Relaxed crystal structures

Zr2PdSb3 (P-4m2), relaxed in LDA:
{"group": "P-4m2", "cell": {"a": 3.885, "c": 8.469}, "sites": [["Zr", "2g", 0, 0.5, 0.2606], ["Pd", "1a", 0, 0, 0], ["Sb", "1b", 0.5, 0.5, 0], ["Sb", "2g", 0, 0.5, 0.62]]}

Zr2CuGa3 (Cm), relaxed in r2SCAN:
{"group": "Cm", "cell": {"a": 9.916, "b": 4.12, "c": 6.591, "beta": 131.45}, "sites": [["Zr", "2a", 0, 0, 0], ["Zr", "2a", 0.0863, 0, 0.5907], ["Cu", "2a", 0.3752, 0, 0.1885], ["Ga", "2a", 0.3812, 0, 0.5935], ["Ga", "2a", 0.6908, 0, 0.4128], ["Ga", "2a", 0.715, 0, 0.0058]]}

Zr2V3Ru (P63/mmc), relaxed in r2SCAN:
{"group": "P6_3/mmc", "cell": {"a": 5.286, "c": 8.167}, "sites": [["Zr", "4f", "1/3", "2/3", 0.0599], ["V", "6h", 0.8314, 0.6628, 0.25], ["Ru", "2a", 0, 0, 0]]}
